Relaxed structures: amorphous La72Y28 oxide

A learned potential made each cell by melting and quenching, and DFT then relaxed it at 0 K.

A cell of the glass, with its volume free (La29O60Y11), relaxed in r2SCAN+rVV10:
100
Lattice="11.9506 0 0 0 11.9506 0 0 0 11.9506" pbc="T T T"
O 0.413 2.698 0.208
Y 5.461 0.471 0.674
Y 10.887 1.235 0.775
O 9.593 3.054 0.788
Y 8.941 10.514 0.87
La 5.487 8.817 0.958
Y 0.547 10.275 1.008
O 3.988 2.155 1.134
La 8.251 6.227 1.098
O 4.539 6.314 1.128
O 2.684 11.049 1.178
O 0.672 8.038 1.325
O 6.809 2.004 1.517
La 11.409 4.513 1.614
O 6.739 10.735 1.66
La 5.495 3.96 1.885
La 2.424 6.164 1.935
O 9.349 0.487 2.194
O 0.229 0.325 2.284
O 10.498 9.864 2.36
La 2.179 1.493 2.491
O 7.212 7.902 2.514
O 10.102 6.244 2.586
O 7.564 4.588 2.828
Y 8.575 2.437 2.868
O 1.503 3.898 2.857
O 4.778 9.012 3.182
O 10.525 3.511 3.516
La 11.382 7.979 3.539
O 2.071 7.685 3.628
La 2.747 9.922 3.648
O 4.408 4.857 3.829
Y 6.674 10.112 3.864
La 10.569 11.581 4.015
La 5.859 6.859 4.209
O 2.682 0.294 4.269
La 9.174 5.305 4.557
O 0.255 9.966 4.767
O 5.638 11.733 4.873
O 8.727 1.864 5.049
O 0.177 6.053 4.99
O 8.5 10.793 4.975
La 0.477 3.759 5.089
O 9.745 7.575 5.325
O 7.036 5.362 5.641
Y 2.31 6.842 5.58
O 6.508 8.647 5.643
La 4.488 4.122 6.033
O 3.114 9.454 5.984
La 7.14 0.757 6.257
O 4.388 6.52 6.299
La 3.724 11.848 6.316
O 0.066 1.828 6.427
O 2.234 4.775 6.472
O 10.164 4.413 6.633
La 8.641 9.158 6.641
La 0.883 9.769 7.022
O 3.339 2.09 7.135
La 11.045 6.634 7.18
O 1.328 7.522 7.344
La 9.948 2.101 7.353
O 6.189 2.966 7.392
La 5.086 8.228 7.667
La 7.688 4.919 7.8
O 10.695 9.414 7.927
O 8.538 0.035 8.048
O 5.388 0.076 8.033
O 2.031 11.407 8.137
O 9.006 6.89 8.15
Y 1.361 1.624 8.284
O 7.141 9.378 8.674
La 2.205 5.684 8.763
Y 4.737 2.121 8.896
O 6.41 6.54 8.863
O 11.243 1.26 9.177
O 8.998 3.42 9.251
O 1.2 3.559 9.331
O 11.893 6.055 9.332
O 3.722 7.452 9.449
La 10.32 11.077 9.649
Y 6.765 11.361 9.62
O 4.033 4.157 9.699
Y 8.117 7.874 9.836
O 2.883 1.271 10.075
La 11.07 4.06 10.213
La 2.883 10.894 10.402
O 5.948 1.372 10.628
La 5.152 6.011 10.709
O 0.955 9.737 10.813
O 9.569 8.941 11.15
O 5.164 10.621 11.141
O 8.385 11.876 11.077
La 7.843 2.592 11.214
La 11.719 7.557 11.152
La 2.49 3.205 11.344
O 6.86 7.543 11.571
O 10.206 5.781 11.664
O 6.732 4.549 11.844
O 1.451 5.43 11.89
O 10.916 11.287 11.878

A cell of the glass, with its volume free (La29O60Y11), relaxed in r2SCAN+rVV10:
100
Lattice="11.8997 0 0 0 11.8997 0 0 0 11.8997" pbc="T T T"
La 7.87 7.235 0.051
Y 8.158 1.768 0.52
Y 0.862 9.592 0.549
La 5.754 10.853 0.463
O 10.619 9.665 0.793
O 1.206 2.402 1.07
O 10.168 2.686 1.051
O 7.521 9.227 1.246
O 3.413 5.605 1.275
O 9.492 5.866 1.301
Y 5.239 4.31 1.417
O 4.578 8.648 1.701
O 6.513 6.156 1.831
La 2.913 1.122 1.921
O 7.613 0.196 1.977
O 7.069 3.126 1.967
O 1.513 8.075 2.038
O 1.75 10.918 2.063
La 11.449 6.681 2.347
Y 9.09 10.425 2.38
O 4.78 11.576 2.688
O 4.239 2.939 2.791
Y 6.414 8.176 2.959
La 11.459 2.294 3.066
La 8.243 4.923 3.123
Y 3.486 9.915 3.126
O 10.648 0.045 3.3
O 10.46 8.622 3.272
La 6.253 1.429 3.443
La 2.972 6.643 3.37
O 1.296 5.079 3.681
O 1.64 1.764 3.959
O 7.781 9.641 4.036
La 0.267 10.111 3.973
O 10.178 5.943 4.433
O 7.475 6.841 4.376
O 9.781 2.811 4.557
Y 2.849 3.478 4.625
O 4.828 8.62 4.552
O 1.492 7.862 4.791
Y 9.249 8.168 5.033
O 2.478 10.544 4.953
O 6.978 4.136 5.123
O 4.039 5.378 5.273
O 7.232 0.618 5.435
O 4.142 1.824 5.487
O 10.464 10.253 5.577
La 9.743 0.606 5.703
La 0.316 6.083 5.874
La 6.389 10.3 5.851
Y 6.095 6.186 5.955
La 9.151 4.264 6.281
La 2.345 0.462 6.4
La 3.026 8.643 6.501
O 0.062 0.894 6.606
La 5.908 2.549 6.598
O 1.783 3.92 6.656
O 10.668 7.813 6.712
O 7.511 8.471 6.853
O 9.501 2.348 7.478
O 4.725 10.038 7.481
O 7.492 5.491 7.597
O 1.76 6.883 7.561
O 4.728 6.973 7.579
Y 11.311 9.898 7.557
O 10.936 5.024 7.713
O 1.593 10.141 7.695
Y 3.309 5.259 7.794
La 0.086 2.858 7.925
O 6.287 1.19 8.335
O 4.916 3.803 8.303
La 9.125 7.213 8.369
O 9.719 11.188 8.375
O 2.816 0.94 8.7
La 5.919 8.539 8.9
La 8.371 1.11 9.163
O 10.937 8.571 9.367
La 6.599 4.707 9.705
La 0.737 6.961 9.656
La 2.715 10.721 9.743
O 2.675 5.608 9.931
La 4.705 1.677 10.004
O 8.027 8.677 9.995
O 0.142 3.094 10.25
O 8.778 5.898 10.264
O 8.151 3.139 10.589
O 4.716 9.508 10.636
La 9.75 10.137 10.594
O 5.898 6.702 10.671
O 1.968 8.531 10.826
O 0.582 11.063 10.789
O 6.662 0.628 11.099
O 9.576 0.512 11.178
La 10.193 4.434 11.326
O 4.687 3.576 11.397
La 11.756 1.187 11.517
O 3.716 0.241 11.652
La 2.065 4.262 11.711
La 3.88 7.456 11.686
O 0.267 5.777 11.808

A cell of the glass, with its volume free (La29O60Y11), relaxed in r2SCAN+rVV10:
100
Lattice="11.9052 0 0 0 11.9052 0 0 0 11.9052" pbc="T T T"
La 9.009 9.52 0.002
O 2.066 0.721 0.073
O 5.52 2.267 0.121
O 8.744 4.829 0.238
O 5.44 5.228 0.207
O 4.595 8.427 0.291
O 1.778 6.307 0.436
O 8.454 1.667 0.578
O 10.466 7.511 0.75
La 11.893 0.161 0.897
O 7.461 10.942 0.856
Y 3.978 1.043 1
O 1.405 9.528 1.117
La 3.415 4.507 1.31
La 7.107 3.513 1.371
O 7.109 7.87 1.374
La 11.729 4.726 1.485
Y 2.857 7.832 1.55
Y 5.658 10.027 1.63
Y 8.808 6.419 1.81
O 11.331 2.442 1.987
O 10.166 10.581 1.974
O 4.247 11.506 2.528
La 8.394 0.218 2.609
O 4.038 2.709 2.661
O 3.861 6.227 2.78
La 11.373 8.721 2.799
Y 5.835 7.024 3.039
O 1.569 4.505 3.056
O 9.979 4.893 3.066
O 7.159 5.319 3.111
O 4.497 8.868 3.154
O 7.663 2.384 3.415
O 1.647 8.095 3.431
O 0.919 0.086 3.467
La 2.538 10.41 3.485
O 9.382 7.528 3.616
La 1.809 2.318 3.818
O 6.959 10.572 3.847
Y 9.991 2.864 3.957
O 9.627 0.533 4.671
La 5.531 3.3 4.713
La 2.367 6.387 4.797
La 8.622 9.205 4.918
O 11.035 9.483 4.945
Y 8.493 5.79 5.041
O 6.629 7.739 4.996
O 11.845 2.39 5.157
Y 5.255 9.488 5.197
O 3.364 2.12 5.647
La 11.642 11.691 5.619
O 3.979 4.922 5.734
O 3.316 10.64 5.69
O 9.396 3.915 5.83
O 6.735 4.901 6.095
O 3.91 7.89 6.111
La 7.974 0.347 6.336
O 6.272 1.937 6.475
O 1.004 7.277 6.539
O 8.966 7.402 6.627
O 6.244 10.597 6.905
La 4.305 0.446 7.071
Y 11.023 8.225 7.051
O 9.282 10.31 7.102
La 11.155 2.991 7.338
Y 3.035 3.654 7.262
La 5.317 6.384 7.284
La 2.316 9.09 7.445
O 0.212 10.057 7.543
O 0.32 0.948 7.808
O 9.327 1.406 7.841
La 7.747 3.579 7.796
O 1.217 3.717 8.414
La 7.617 9.116 8.427
O 3.915 2.223 8.626
O 3.768 5.211 8.647
O 3.079 11.268 8.768
O 9.701 4.164 8.863
La 10.62 11.456 8.953
O 6.651 5.508 9.221
O 10.987 7.641 9.229
O 5.482 8.378 9.268
La 1.808 1.506 9.742
O 2.222 8.217 9.732
O 7.325 2.592 9.878
O 8.316 10.76 9.884
La 1.686 5.423 9.999
La 5.154 3.774 10.145
La 9.554 6.09 10.095
La 3.919 9.782 10.357
O 8.068 7.885 10.465
O 11.414 1.269 10.637
La 9.8 2.856 10.908
La 6.96 0.566 10.956
O 11.466 4.752 11.05
O 2.789 3.687 11.069
Y 6.123 7.084 11.081
La 0.374 8.447 11.074
O 11.094 10.392 11.066
O 4.985 11.332 11.716

A cell of the glass, with its volume free (La28O60Y12), relaxed in r2SCAN+rVV10:
100
Lattice="11.8744 0 0 0 11.8744 0 0 0 11.8744" pbc="T T T"
O 9.656 10.191 0.213
O 9.57 3.918 0.372
O 9.653 6.879 0.527
La 7.427 2.682 0.703
O 0.635 6.859 0.752
La 1.55 11.68 0.759
O 11.309 0.759 0.945
La 5.177 5.868 0.916
O 3.307 1.447 1.02
O 4.112 8.054 1.034
O 0.598 3.957 1.149
La 7.688 8.895 1.083
La 4.947 11.274 1.11
Y 1.986 8.552 1.338
Y 10.753 2.735 1.774
O 3.41 4.5 1.874
O 6.083 1.166 2.167
O 0.266 9.748 2.247
O 6.234 4.043 2.319
O 3.121 10.459 2.279
La 10.19 11.117 2.508
O 8.977 1.726 2.605
O 6.961 6.974 2.635
O 6.313 10.146 2.606
La 1.415 5.544 2.717
La 9.435 6.373 2.818
La 4.427 2.598 2.913
O 9.361 8.756 3.046
O 10.358 4.188 3.407
O 2.241 7.714 3.416
La 4.34 8.95 3.807
Y 6.13 5.495 4.03
Y 6.69 0.058 4.085
O 11.442 6.68 4.167
O 11.809 11.616 4.343
O 1.294 4.083 4.449
La 0.374 8.934 4.373
Y 8.722 2.981 4.459
O 8.747 11.238 4.585
O 8.069 5.141 4.805
O 4.59 0.65 4.887
O 4.842 3.876 4.851
La 8.206 9.047 5.068
La 2.022 0.371 5.206
O 4.924 6.928 5.204
O 7.183 1.806 5.36
Y 11.289 4.807 5.409
O 6.028 9.993 5.374
O 2.929 10.064 5.51
La 2.892 4.635 5.98
O 10.534 9.434 6.059
O 10.045 3.012 6.198
La 10.405 11.824 6.346
Y 5.29 2.274 6.357
O 2.989 2.39 6.573
Y 4.643 10.942 6.792
O 0.661 0.474 7.004
O 10.138 5.89 7.033
La 7.851 5.543 7.177
O 8.042 8.05 7.191
O 0.916 4.867 7.267
La 4.877 7.561 7.426
O 6.32 3.628 7.744
O 5.905 0.636 7.813
O 3.726 5.575 7.957
La 10.399 8.045 7.971
O 3.142 11.752 8.292
O 8.946 11.487 8.361
La 1.739 1.855 8.514
La 8.004 1.944 8.515
La 10.889 4.056 8.536
O 5.378 9.629 8.454
O 6.264 6.405 8.865
O 8.687 4.391 9.026
O 2.853 8.269 8.989
O 10.4 1.874 9.099
La 7.611 9.829 9.148
La 1.875 6.136 9.291
O 11.461 9.793 9.312
Y 5.12 4.498 9.419
Y 1.808 10.259 9.458
O 3.774 2.613 9.763
O 11.344 6.563 9.843
La 4.866 0.526 9.867
O 9.043 8.225 9.934
O 0.839 4.081 10.2
O 1.075 0.407 10.316
La 10.624 11.865 10.36
O 7.025 1.492 10.545
La 8.143 6.055 10.662
La 4.666 8.595 10.683
O 3.606 5.477 10.868
O 3.533 10.697 11.022
O 6.39 4.474 11.299
Y 10.953 8.52 11.339
O 6.35 10.227 11.268
O 1.095 9.574 11.49
O 6.545 7.404 11.579
La 2.552 3.428 11.739
Y 11.328 5.284 11.679

A cell of the glass, with its volume free (La29O60Y11), relaxed in r2SCAN+rVV10:
100
Lattice="12.053 0 0 0 12.053 0 0 0 12.053" pbc="T T T"
O 3.847 1.512 0.12
O 9 6.897 0.248
O 7.915 4.213 0.479
O 1.28 2.578 0.6
O 4.538 4.14 0.607
O 6.03 6.846 0.683
La 7.717 8.907 0.679
O 0.674 11.67 0.783
La 5.093 11.662 0.895
Y 8.397 2.006 0.978
O 11.675 5.728 0.961
O 2.985 7.096 1.064
O 0.312 8.57 1.063
O 9.751 0.242 1.619
Y 9.632 5.182 1.61
Y 3.241 2.715 1.85
O 3.41 10.069 1.822
O 10.068 3.1 1.976
La 11.754 1.533 2.256
La 6.244 4.668 2.267
O 6.273 10.003 2.309
La 10.94 9.761 2.434
La 4.679 8.148 2.455
La 1.164 6.768 2.584
O 4.188 0.858 2.74
O 7.186 2.394 2.874
O 8.789 8.973 2.955
La 2.311 11.49 3.313
O 1.761 1.858 3.393
O 4.441 3.81 3.529
O 8.525 5.134 3.499
O 12.022 11.392 3.652
O 5.787 6.491 3.821
O 11.657 7.968 3.751
Y 7.634 10.612 3.975
O 1.719 5.037 4.105
O 3.132 7.744 4.125
O 11.187 2.143 4.533
La 8.921 2.796 4.452
La 5.2 1.832 4.601
La 7.919 7.018 4.793
O 8.931 0.089 4.982
La 3.792 5.703 5.004
O 6.033 11.699 5.114
La 1.158 3.044 5.167
O 2.897 11.394 5.494
O 7.232 9.196 5.639
La 11.18 12.045 5.719
Y 11.66 7.881 5.854
La 4.668 9.888 5.946
O 7.096 2.457 5.962
O 3.327 2.469 6.269
O 9.723 7.105 6.381
O 11.816 9.861 6.654
O 6.881 6.102 6.944
La 7.477 0.17 6.962
O 0.714 1.367 7.084
O 0.598 6.415 7.097
O 9.696 3.462 7.189
Y 2.881 0.598 7.288
O 3.555 5.53 7.39
O 4.542 8.397 7.648
O 4.558 11.278 7.777
O 9.846 12.006 7.818
La 7.52 3.819 7.863
La 8.105 8.369 7.982
La 10.686 5.55 8.191
La 2.384 3.749 8.292
Y 5.293 6.49 8.35
O 7.371 10.544 8.652
La 10.756 1.854 8.821
La 11.265 10.187 8.797
O 7.009 1.677 8.942
La 1.931 7.211 8.889
O 10.087 8.196 9.085
O 3.246 1.899 9.282
O 0.192 3.565 9.28
O 8.801 5.092 9.432
La 5.096 9.792 9.587
O 6.745 7.632 9.707
O 5.728 4.904 9.939
O 11.976 0.118 9.978
O 0.068 6.24 9.975
O 0.842 9.008 10.009
O 2.66 5.107 10.236
Y 7.681 0.056 10.297
O 3.702 7.874 10.36
La 5.195 2.662 10.725
O 9.455 1.191 10.942
Y 7.531 5.851 10.987
La 1.993 0.73 11.084
O 3.566 10.97 11.055
La 10.997 7.711 11.341
La 0.723 4.458 11.387
O 6.582 10.482 11.421
Y 4.21 6.079 11.602
O 9.808 9.811 11.828
Y 10.763 11.712 11.818
O 6.658 1.219 11.864
La 2.239 9.244 11.968

A cell of the glass, with its volume free (La29O60Y11), relaxed in r2SCAN+rVV10:
100
Lattice="12.0136 0 0 0 12.0136 0 0 0 12.0136" pbc="T T T"
O 6.077 10.666 0.01
O 11.463 5.142 0.238
La 3.86 10.159 0.174
O 8.207 3.147 0.284
La 1.509 0.697 0.515
Y 10.866 9.847 0.617
La 7.184 8.727 0.698
O 2.32 2.974 0.796
La 10.246 3.319 1.229
O 1.875 7.055 1.374
O 11.496 1.363 1.457
O 5.215 1.96 1.477
La 4.083 6.185 1.549
O 9.36 8.38 1.469
La 11.315 6.909 1.709
La 6.736 3.857 1.851
O 0.158 9.301 2.198
O 6.212 7.185 2.252
O 8.964 4.935 2.569
O 3.553 9.769 2.635
O 2.041 0.601 2.714
Y 3.427 2.483 2.721
La 6.265 0.373 3.038
O 4.628 4.384 3.03
O 7.006 9.97 2.974
O 7.736 2.066 3.161
Y 1.809 8.26 3.224
Y 0.088 1.438 3.638
O 11.096 3.362 3.644
La 8.125 6.844 3.651
O 3.716 7.07 3.78
O 0.181 6.906 3.87
Y 5.266 8.733 3.87
O 1.889 3.068 4.141
O 4.361 0.991 4.354
La 9.001 10.417 4.494
La 2.701 11.21 4.502
La 8.985 3.351 4.633
O 10.426 0.314 4.729
La 0.622 4.846 4.838
O 9.526 8.214 4.831
O 7.194 4.84 4.872
Y 5.033 5.559 4.857
O 6.363 7.37 5.209
O 7.168 11.603 5.339
O 1.152 0.67 5.444
O 4.213 9.661 5.597
O 0.959 9.63 5.705
La 2.816 2.186 6.143
O 10.425 5.173 6.071
La 11.341 7.79 6.219
O 4.112 4.308 6.356
O 1.707 6.656 6.433
Y 11.709 11.559 6.568
Y 5.433 11.212 6.705
O 1.064 3.64 6.841
O 9.726 10.497 6.886
O 8.394 3.091 7.062
La 8.235 5.794 7.118
O 3.399 11.985 7.149
La 8.502 0.731 7.155
La 2.618 8.571 7.268
O 6.21 0.975 7.693
La 5.703 3.142 7.724
O 10.758 1.265 7.752
La 11.011 3.594 7.906
O 9.564 7.558 7.925
La 2.485 5.065 8.145
O 6.403 10.38 8.466
O 3.426 2.662 8.623
O 6.548 5.108 8.609
O 0.422 8.013 8.605
O 0.682 11.449 8.564
O 3.595 7.104 8.825
La 8.5 9.414 8.832
O 9.411 5.022 8.999
Y 2.545 0.596 9.111
O 0.335 5.095 9.336
O 8.481 0.791 9.587
Y 0.313 9.781 9.849
La 10.698 6.674 9.87
O 6.036 2.454 10.024
La 6.254 0.124 10.108
La 10.857 0.676 10.071
La 8.228 3.309 10.103
La 5.599 6.584 10.146
O 1.135 1.779 10.372
O 2.418 9.534 10.422
O 10.052 10.088 10.366
O 7.499 7.868 10.475
O 10.609 2.897 10.603
O 2.779 4.976 10.704
O 3.771 0.314 10.9
La 2.089 7.271 10.941
Y 0.811 3.837 11.11
La 4.18 3.03 11.245
O 11.795 8.131 11.541
O 0.151 11.205 11.562
O 4.421 7.893 11.852
O 5.505 4.931 11.969
